Relaxed structures from a DFT study of gaseous Mo(CO)(NO); name: carbonyl(nitrosyl)molybdenum

They can include metastable forms and fragments. An ion may have rearranged or come apart. Learned potentials proposed many of the starting structures.

The neutral form of Mo(CO)(NO) (1 C, 1 Mo, 1 N and 2 O atoms, doublet), relaxed in ωB97X-D3(BJ):
5
pbc="F F F"
Mo -0.873 0.722 -0.832
C -0.7 -1.055 -0.153
O -0.562 -2.116 0.28
N 0.576 1.108 0.048
O 1.558 1.341 0.655

The cation of Mo(CO)(NO) (1 C, 1 Mo, 1 N and 2 O atoms, charge +1, triplet), relaxed in ωB97X-D3(BJ):
5
pbc="F F F"
Mo -0.757 0.858 -0.906
C -0.778 -1.096 -0.203
O -0.732 -2.135 0.215
N 0.672 1.11 0.115
O 1.596 1.264 0.779

The anion of Mo(CO)(NO) (1 C, 1 Mo, 1 N and 2 O atoms, charge -1, singlet), relaxed in ωB97X-D3(BJ):
5
pbc="F F F"
Mo -0.956 0.573 -0.861
C -0.797 -0.943 0.269
O -0.674 -1.871 0.972
N 0.654 0.981 -0.362
O 1.773 1.26 -0.017
